Relaxed structures: R-3c InF3(01-12) on P-4m2 InGaSb2(100) [zincblende (110)]

4 cells of InF3(01-12) on 4 of InGaSb2(100), with [20-2-1] along [011]; the film is strained by +1.9% and −4.5% in the plane and +0.6% along its normal. The learned potential PET-MAD placed the film on the substrate, for up to three pairs of terminations. DFT then relaxed up to 6 Å on each side of the interface, with the rest of the substrate held and the rest of the film rigid, and the same atoms of each slab alone.

The interface (120 F, 20 Ga, 60 In and 40 Sb atoms), relaxed in r2SCAN+rVV10:
240
Lattice="4.4447 6.3882 0 -13.3339 6.3882 0 0 0 53.76" pbc="T T F"
Sb -6.674 4.46 6.903
Sb -2.229 4.46 6.903
Sb 2.215 4.46 6.903
Sb -6.674 10.848 6.903
In -8.896 5.939 7.654
In -4.452 5.939 7.654
In -0.007 5.939 7.654
In -8.896 12.327 7.654
Sb 0.003 1.752 9.345
Ga -6.662 3.246 9.286
Ga -2.217 3.246 9.286
Ga 2.228 3.246 9.286
Sb -8.886 8.14 9.345
Sb -4.441 8.14 9.345
Sb 0.003 8.14 9.345
Ga -6.662 9.634 9.286
In 0 0 11.563
Sb -6.667 4.681 11.563
Sb -2.222 4.681 11.563
Sb 2.222 4.681 11.563
In -8.889 6.388 11.563
In -4.445 6.388 11.563
In 0 6.388 11.563
Sb -6.667 11.069 11.563
Sb 0 1.708 13.785
Ga -6.667 3.194 13.785
Ga -2.222 3.194 13.785
Ga 2.222 3.194 13.785
Sb -8.889 8.096 13.785
Sb -4.445 8.096 13.785
Sb 0 8.096 13.785
Ga -6.667 9.582 13.785
In 0 0 16.008
Sb -6.667 4.681 16.008
Sb -2.222 4.681 16.008
Sb 2.222 4.681 16.008
In -8.889 6.388 16.008
In -4.445 6.388 16.008
In 0 6.388 16.008
Sb -6.667 11.069 16.008
Sb 0 1.708 18.23
Ga -6.667 3.194 18.23
Ga -2.222 3.194 18.23
Ga 2.222 3.194 18.23
Sb -8.889 8.096 18.23
Sb -4.445 8.096 18.23
Sb 0 8.096 18.23
Ga -6.667 9.582 18.23
In 0 0 20.452
Sb -6.667 4.681 20.452
Sb -2.222 4.681 20.452
Sb 2.222 4.681 20.452
In -8.889 6.388 20.452
In -4.445 6.388 20.452
In 0 6.388 20.452
Sb -6.667 11.069 20.452
Ga -2.275 3.156 22.634
Ga -11.077 9.517 22.612
Ga -6.612 9.581 22.649
Ga -2.234 9.562 22.637
Sb -0.02 1.699 22.709
Sb -0.038 8.032 22.708
Sb -8.825 8.074 22.745
Sb -4.431 8.04 22.762
Sb -6.572 11.258 24.73
Sb 2.263 4.639 24.766
Sb -6.638 4.656 24.844
Sb -2.302 4.556 24.875
In -0.045 6.2 24.859
In -0.003 0.009 24.972
In -4.439 6.38 25.09
In -8.744 6.494 25.113
Ga -2.098 9.278 26.816
Ga -2.401 2.811 26.904
Ga -11.123 9.518 26.94
Ga -6.601 9.834 26.905
Sb -0.085 7.621 27.232
Sb -0.006 1.627 27.276
Sb -4.515 8.218 27.283
Sb -8.743 8.297 27.356
F -6.136 4.167 28.188
F 2.211 4.589 28.18
F -6.4 11.25 28.22
F -2.796 4.028 28.31
F -8.277 5.155 29.343
F -2.362 7.285 29.385
F 1.323 7.873 29.774
F -11.39 8.802 29.842
F -8.882 10.254 29.767
F -0.947 2.99 29.978
In -4.353 7.515 30.049
In 0.159 1.232 30.096
F -4.476 5.251 30.079
In -7.981 8.366 30.144
F -6.039 9.417 30.085
In -6.477 4.464 30.222
In -10.127 5.118 30.25
In -0.509 6.83 30.17
In 2.508 4.361 30.28
F -6.453 6.84 30.317
In -2.945 3.538 30.379
F 0.643 5.137 30.508
F -5.065 2.876 30.562
F -11.897 6.019 30.643
F -3.429 9.355 30.68
F 3.193 6.227 30.762
F -9.405 7.052 30.838
F -1.965 5.251 30.898
F -3.978 6.983 32.026
F -7.748 9.314 32.026
F 0.251 1.798 32.114
F -2.667 2.347 32.086
F -9.564 4.858 32.22
F -6.612 5.011 32.188
F -0.678 7.032 32.22
F -10.507 9.97 32.162
F -4.114 4.154 33.343
F 1.468 5.717 33.35
F -10.755 7.29 33.37
F -5.247 8.883 33.389
F -1.125 4.094 33.539
F -7.78 7.18 33.55
F -2.257 8.86 33.52
F -8.889 12.014 33.52
In 0.641 1.17 34.03
In -9.374 5.944 34.023
In -0.472 5.99 34.014
In -3.815 7.569 34.028
In -7.168 9.149 34.029
In -2.706 2.793 34.068
In -6.038 4.372 34.066
In 2.849 4.377 34.064
F 1.318 3.072 34.598
F -5.348 6.267 34.598
F 0.207 7.864 34.598
F -6.46 11.058 34.598
F -1.294 1.444 34.71
F -7.96 4.638 34.71
F -2.405 6.235 34.71
F -9.072 9.429 34.71
F -2.607 3.606 35.94
F -5.522 3.709 35.932
F 2.949 5.203 35.94
F 0.034 5.306 35.932
F -9.274 6.8 35.94
F -12.189 6.904 35.932
F -3.718 8.397 35.94
F -6.633 8.501 35.932
F -0.167 2.683 37.168
F -6.834 5.877 37.168
F -1.278 7.474 37.168
F -7.945 10.668 37.168
F -3.898 5.849 37.275
F 1.658 7.446 37.275
F -10.565 9.043 37.275
F -5.009 10.64 37.275
In -2.096 2.949 37.841
In -5.429 4.543 37.84
In -8.763 6.144 37.841
In 0.127 6.14 37.84
In -12.096 7.737 37.84
In -3.207 7.741 37.841
In -6.54 9.335 37.84
In -9.874 10.935 37.841
F -1.411 4.843 38.405
F 4.145 6.44 38.405
F -8.078 8.037 38.405
F -2.522 9.634 38.405
F -4.023 3.215 38.518
F 1.533 4.812 38.518
F -10.69 6.409 38.518
F -5.134 8.006 38.518
F 1.331 2.183 39.748
F -1.584 2.286 39.74
F -5.336 5.377 39.748
F -8.251 5.48 39.74
F 0.22 6.974 39.748
F -2.695 7.077 39.74
F -6.447 10.168 39.748
F -9.362 10.271 39.74
F -2.896 4.454 40.976
F 2.66 6.051 40.976
F -9.563 7.648 40.976
F -4.007 9.245 40.976
F -5.516 2.829 41.083
F 0.04 4.426 41.083
F -12.183 6.023 41.083
F -6.627 7.62 41.083
In -1.491 3.12 41.648
In -4.825 4.72 41.648
In -8.158 6.314 41.648
In 0.731 6.317 41.648
In -11.492 7.914 41.648
In -2.602 7.911 41.648
In -5.936 9.511 41.648
In -9.269 11.105 41.648
F -0.134 1.702 42.233
F -3.035 1.829 42.188
F -6.801 4.896 42.233
F -9.702 5.023 42.188
F -1.245 6.493 42.233
F -4.146 6.62 42.188
F -7.912 9.687 42.233
F -10.813 9.814 42.188
F -1.516 3.95 43.568
F -4.264 4.116 43.575
F 1.292 5.713 43.575
F -8.183 7.145 43.568
F -10.931 7.31 43.575
F -2.627 8.742 43.568
F -5.375 8.907 43.575
F -9.294 11.936 43.568
F 0.877 2.972 44.276
F -5.79 6.166 44.276
F -0.234 7.763 44.276
F -6.901 10.957 44.276
F -1.73 1.558 45.312
F -8.397 4.753 45.312
F -2.841 6.35 45.312
F -9.508 9.544 45.312
In -0.826 3.39 45.44
In -4.438 5.055 45.429
In -7.493 6.584 45.44
In 1.118 6.652 45.429
In -11.105 8.249 45.429
In -1.937 8.181 45.44
In -5.549 9.846 45.429
In -8.604 11.376 45.44
F -5.826 3.648 46.039
F -0.271 5.245 46.039
F -12.493 6.842 46.039
F -6.938 8.439 46.039
F -2.815 3.884 46.145
F 2.74 5.481 46.145
F -9.482 7.078 46.145
F -3.927 8.675 46.145
F 0.819 2.854 46.735
F -5.848 6.048 46.735
F -0.292 7.646 46.735
F -6.959 10.84 46.735

The strained slab of R-3c InF3(01-12) alone (120 F and 40 In atoms), relaxed in r2SCAN+rVV10:
160
Lattice="4.4447 6.3882 0 -13.3339 6.3882 0 0 0 32" pbc="T T F"
F -4.872 3.058 7.118
F 0.686 4.659 7.118
F -11.537 6.252 7.12
F -5.983 7.848 7.119
F -1.244 2.022 7.721
F -7.911 5.215 7.721
F -2.358 6.808 7.723
F -9.021 10.008 7.723
F -4.914 5.461 7.827
F 0.641 7.06 7.827
F -11.58 8.654 7.827
F -6.025 10.253 7.828
In 0.38 0.845 8.419
In -3.232 2.519 8.417
In -6.287 4.039 8.42
In 2.324 4.115 8.418
In -0.731 5.637 8.421
In -9.898 5.713 8.419
In -4.344 7.309 8.418
In -7.397 8.831 8.42
F -2.33 4.351 8.552
F 3.228 5.944 8.553
F -8.996 7.542 8.554
F -3.44 9.138 8.554
F -4.932 2.942 9.578
F 0.624 4.54 9.578
F -11.598 6.141 9.579
F -6.043 7.735 9.58
F 0.228 1.801 10.265
F -2.538 1.957 10.286
F -6.441 4.997 10.265
F -9.201 5.149 10.287
F -0.887 6.595 10.266
F -3.646 6.747 10.287
F -7.552 9.789 10.266
F -10.313 9.941 10.287
F -3.911 4.212 11.623
F 1.644 5.808 11.623
F -10.58 7.403 11.62
F -5.023 9.001 11.622
F -1.026 4.08 11.663
F -7.692 7.273 11.664
F -2.137 8.87 11.663
F -8.805 12.065 11.662
In 0.776 1.185 12.185
In -2.566 2.781 12.205
In -5.891 4.379 12.185
In 2.99 4.377 12.205
In -9.232 5.974 12.205
In -0.336 5.977 12.185
In -3.677 7.571 12.205
In -7.002 9.171 12.185
F 1.458 3.088 12.753
F -5.209 6.282 12.753
F 0.347 7.879 12.753
F -6.32 11.073 12.753
F -1.154 1.459 12.866
F -7.821 4.653 12.866
F -2.265 6.25 12.866
F -8.932 9.444 12.866
F -2.468 3.621 14.096
F -5.382 3.724 14.088
F 3.088 5.218 14.096
F 0.173 5.322 14.088
F -9.135 6.815 14.096
F -12.049 6.919 14.088
F -3.579 8.412 14.096
F -6.494 8.516 14.088
F -0.028 2.698 15.324
F -6.695 5.893 15.324
F -1.139 7.489 15.324
F -7.806 10.684 15.324
F -3.759 5.864 15.431
F 1.797 7.462 15.431
F -10.426 9.059 15.431
F -4.87 10.656 15.431
In -1.956 2.965 15.996
In -5.29 4.559 15.996
In -8.623 6.159 15.996
In 0.266 6.155 15.996
In -11.957 7.753 15.996
In -3.068 7.756 15.996
In -6.401 9.35 15.996
In -9.735 10.95 15.996
F -1.271 4.858 16.561
F 4.285 6.456 16.561
F -7.938 8.053 16.561
F -2.382 9.65 16.561
F -3.883 3.23 16.673
F 1.673 4.827 16.673
F -10.55 6.424 16.673
F -4.994 8.021 16.673
F 1.47 2.198 17.904
F -1.445 2.301 17.895
F -5.197 5.392 17.904
F -8.112 5.495 17.895
F 0.359 6.989 17.904
F -2.556 7.092 17.895
F -6.308 10.183 17.904
F -9.223 10.287 17.895
F -2.757 4.469 19.131
F 2.799 6.066 19.131
F -9.424 7.663 19.131
F -3.868 9.26 19.131
F -5.377 2.844 19.238
F 0.179 4.441 19.238
F -12.044 6.038 19.238
F -6.488 7.635 19.238
In -1.352 3.135 19.804
In -4.685 4.735 19.804
In -8.019 6.329 19.804
In 0.87 6.332 19.804
In -11.352 7.929 19.804
In -2.463 7.926 19.804
In -5.797 9.527 19.804
In -9.13 11.12 19.804
F -2.896 1.844 20.344
F -9.563 5.038 20.344
F -4.007 6.635 20.344
F -10.674 9.829 20.344
F 0.005 1.717 20.389
F -6.662 4.911 20.389
F -1.106 6.508 20.389
F -7.773 9.702 20.389
F -1.376 3.966 21.723
F -4.125 4.131 21.731
F 1.431 5.728 21.731
F -8.043 7.16 21.723
F -10.791 7.325 21.731
F -2.488 8.757 21.723
F -5.236 8.922 21.731
F -9.155 11.951 21.723
F 1.016 2.987 22.432
F -5.651 6.181 22.432
F -0.095 7.778 22.432
F -6.762 10.972 22.432
F -1.59 1.573 23.468
F -8.257 4.768 23.468
F -2.701 6.365 23.468
F -9.368 9.559 23.468
In -0.687 3.405 23.595
In -4.298 5.07 23.585
In -7.354 6.599 23.595
In 1.257 6.667 23.585
In -1.798 8.197 23.595
In -10.965 8.264 23.585
In -5.41 9.861 23.585
In -8.465 11.391 23.595
F -5.687 3.663 24.194
F -0.131 5.26 24.194
F -12.354 6.857 24.194
F -6.798 8.454 24.194
F -2.676 3.899 24.3
F 2.88 5.496 24.3
F -9.343 7.093 24.3
F -3.787 8.69 24.3
F 0.959 2.869 24.89
F -5.708 6.064 24.89
F -0.152 7.661 24.89
F -6.819 10.855 24.89

The interface (120 F, 20 Ga, 60 In and 40 Sb atoms), relaxed in r2SCAN+rVV10:
240
Lattice="4.4447 6.3882 0 -13.3339 6.3882 0 0 0 53.76" pbc="T T F"
Sb -0.003 1.559 6.923
Sb -8.892 7.947 6.923
Sb -4.447 7.947 6.923
Sb -0.003 7.947 6.923
Ga -2.225 2.757 7.784
Ga -11.115 9.146 7.784
Ga -6.67 9.146 7.784
Ga -2.225 9.146 7.784
In 0.003 0.08 9.356
In -8.887 6.468 9.356
In -4.442 6.468 9.356
In 0.003 6.468 9.356
Sb -6.668 4.735 9.517
Sb -2.223 4.736 9.517
Sb 2.222 4.736 9.517
Sb -6.668 11.124 9.517
Sb 0 1.708 11.684
Ga -6.667 3.194 11.684
Ga -2.222 3.194 11.684
Ga 2.222 3.194 11.684
Sb -8.889 8.096 11.684
Sb -4.445 8.096 11.684
Sb 0 8.096 11.684
Ga -6.667 9.582 11.684
In 0 0 13.906
Sb -6.667 4.681 13.906
Sb -2.222 4.681 13.906
Sb 2.222 4.681 13.906
In -8.889 6.388 13.906
In -4.445 6.388 13.906
In 0 6.388 13.906
Sb -6.667 11.069 13.906
Sb 0 1.708 16.129
Ga -6.667 3.194 16.129
Ga -2.222 3.194 16.129
Ga 2.222 3.194 16.129
Sb -8.889 8.096 16.129
Sb -4.445 8.096 16.129
Sb 0 8.096 16.129
Ga -6.667 9.582 16.129
In 0 0 18.351
Sb -6.667 4.681 18.351
Sb -2.222 4.681 18.351
Sb 2.222 4.681 18.351
In -8.889 6.388 18.351
In -4.445 6.388 18.351
In 0 6.388 18.351
Sb -6.667 11.069 18.351
Sb 0 1.708 20.573
Ga -6.667 3.194 20.573
Ga -2.222 3.194 20.573
Ga 2.222 3.194 20.573
Sb -8.889 8.096 20.573
Sb -4.445 8.096 20.573
Sb 0 8.096 20.573
Ga -6.667 9.582 20.573
Sb 2.149 4.617 22.809
Sb -6.606 4.704 22.829
Sb -2.218 4.698 22.767
In -8.882 6.342 22.76
In 4.354 6.348 22.757
In -4.409 6.445 22.821
Sb -6.716 11.085 22.786
In 0.001 6.436 22.857
Ga -2.264 3.162 24.94
Sb -4.368 8.345 24.905
Ga -11.233 9.388 24.937
Sb -0.129 1.556 25.032
Sb -8.921 8.044 24.954
Ga -6.723 9.569 24.984
Ga -6.518 3.35 25.152
Sb -0.007 8.054 25.184
Sb -2.252 5.093 26.796
In -9.102 12.251 26.949
In -8.953 6.225 27.079
Sb 2.013 4.209 27.24
In -4.545 6.779 27.162
Sb -6.701 10.894 27.3
Sb -6.537 4.839 27.449
In 0.232 6.361 27.496
F -4.101 8.604 28.314
F -2.748 3.893 28.413
F -9.01 7.907 28.408
F -0.946 0.751 28.481
F -0.26 4.211 29.504
F -4.107 6.479 29.681
F -1.599 8.516 29.693
F -9.382 5.588 29.837
F -6.816 6.921 29.817
F -9.816 10.916 29.801
F -12.187 6.111 29.957
In 1.66 3.507 30.185
In -0.032 7.104 30.159
In -6.666 10.732 30.194
F -2.467 1.805 30.335
In -5.748 5.146 30.273
In -3.542 8.46 30.346
In -2.072 3.864 30.444
In -8.72 7.484 30.431
In 3.596 6.578 30.491
F 0.068 2.036 30.711
F -10.602 8.203 30.739
F -4.117 3.97 30.821
F 1.589 5.741 30.801
F -1.708 5.878 30.847
F -5.383 9.178 30.808
F -7.335 4.029 30.964
F -8.02 9.342 30.952
F -5.493 6.192 32.096
F -0.049 7.862 32.126
F -6.512 11.354 32.196
F -9.347 11.811 32.175
F 1.392 3.624 32.263
F -8.348 6.655 32.273
F -3.015 8.048 32.295
F -1.592 3.376 32.357
F -3.109 5.551 33.422
F 2.46 7.214 33.402
F -9.723 8.833 33.45
F -4.178 10.413 33.469
F -5.649 3.924 33.592
F -0.106 5.568 33.632
F -12.347 7.215 33.592
F -6.754 8.747 33.607
In 1.662 2.714 34.102
In -5.018 5.882 34.106
In 0.539 7.495 34.103
In -2.79 9.071 34.118
In -6.116 10.678 34.109
In -1.67 4.31 34.177
In 3.878 5.902 34.161
In -8.345 7.495 34.158
F -3.208 2.994 34.687
F 2.348 4.591 34.687
F -9.875 6.188 34.687
F -4.319 7.785 34.687
F -0.264 2.962 34.8
F -6.931 6.156 34.8
F -1.375 7.753 34.8
F -8.042 10.947 34.8
F -0.467 0.333 36.03
F -7.133 3.527 36.03
F -1.578 5.124 36.03
F -4.493 5.228 36.022
F 1.063 6.825 36.022
F -8.245 8.318 36.03
F -11.159 8.422 36.022
F -5.604 10.019 36.022
F -4.694 2.604 37.258
F 0.862 4.201 37.258
F -11.361 5.798 37.258
F -5.805 7.396 37.258
F -1.758 2.576 37.365
F -8.425 5.77 37.365
F -2.869 7.367 37.365
F -9.536 10.562 37.365
In -1.066 4.468 37.93
In -4.4 6.061 37.93
In -7.733 7.662 37.93
In 1.156 7.659 37.93
In -11.067 9.256 37.93
In -2.178 9.259 37.93
In -5.511 10.853 37.93
In -8.845 12.453 37.93
F 0.73 1.57 38.495
F -5.937 4.764 38.495
F -0.381 6.362 38.495
F -7.048 9.556 38.495
F -2.993 4.733 38.607
F 2.563 6.33 38.607
F -9.66 7.927 38.607
F -4.104 9.524 38.607
F -3.196 2.104 39.838
F 2.36 3.701 39.838
F -0.555 3.804 39.829
F -9.863 5.298 39.838
F -4.307 6.895 39.838
F -7.222 6.998 39.829
F -1.666 8.595 39.829
F -8.333 11.79 39.829
F -0.756 1.181 41.065
F -7.423 4.375 41.065
F -1.867 5.972 41.065
F -8.534 9.166 41.065
F -4.487 4.347 41.172
F 1.069 5.944 41.172
F -11.154 7.541 41.172
F -5.598 9.138 41.172
In -2.684 1.447 41.738
In -6.018 3.041 41.738
In -9.351 4.641 41.738
In -0.462 4.638 41.738
In -12.684 6.235 41.738
In -3.796 6.238 41.738
In -7.129 7.832 41.738
In -10.463 9.432 41.738
F 0.895 3.22 42.322
F -2.006 3.347 42.278
F -5.772 6.414 42.322
F -8.673 6.541 42.278
F -0.216 8.011 42.322
F -3.117 8.138 42.278
F -6.883 11.205 42.322
F -9.784 11.332 42.278
F -6.042 3.872 43.657
F -0.486 5.469 43.657
F -3.235 5.634 43.665
F -12.709 7.066 43.657
F 2.321 7.231 43.665
F -7.153 8.663 43.657
F -9.901 8.829 43.665
F -4.346 10.425 43.665
F -3.65 2.893 44.366
F 1.906 4.49 44.366
F -10.316 6.087 44.366
F -4.761 7.684 44.366
F -0.7 3.076 45.402
F -7.367 6.271 45.402
F -1.811 7.868 45.402
F -8.478 11.062 45.402
In -2.297 1.782 45.519
In -5.353 3.311 45.529
In 0.203 4.908 45.529
In -8.964 4.976 45.519
In -12.02 6.505 45.529
In -3.409 6.573 45.519
In -6.464 8.102 45.529
In -10.075 9.767 45.519
F -4.797 5.166 46.128
F 0.759 6.763 46.128
F -11.464 8.36 46.128
F -5.908 9.957 46.128
F -0.675 0.611 46.234
F -7.342 3.805 46.234
F -1.786 5.402 46.234
F -8.453 8.596 46.234
F -3.707 2.775 46.824
F 1.849 4.372 46.824
F -10.374 5.97 46.824
F -4.818 7.566 46.824
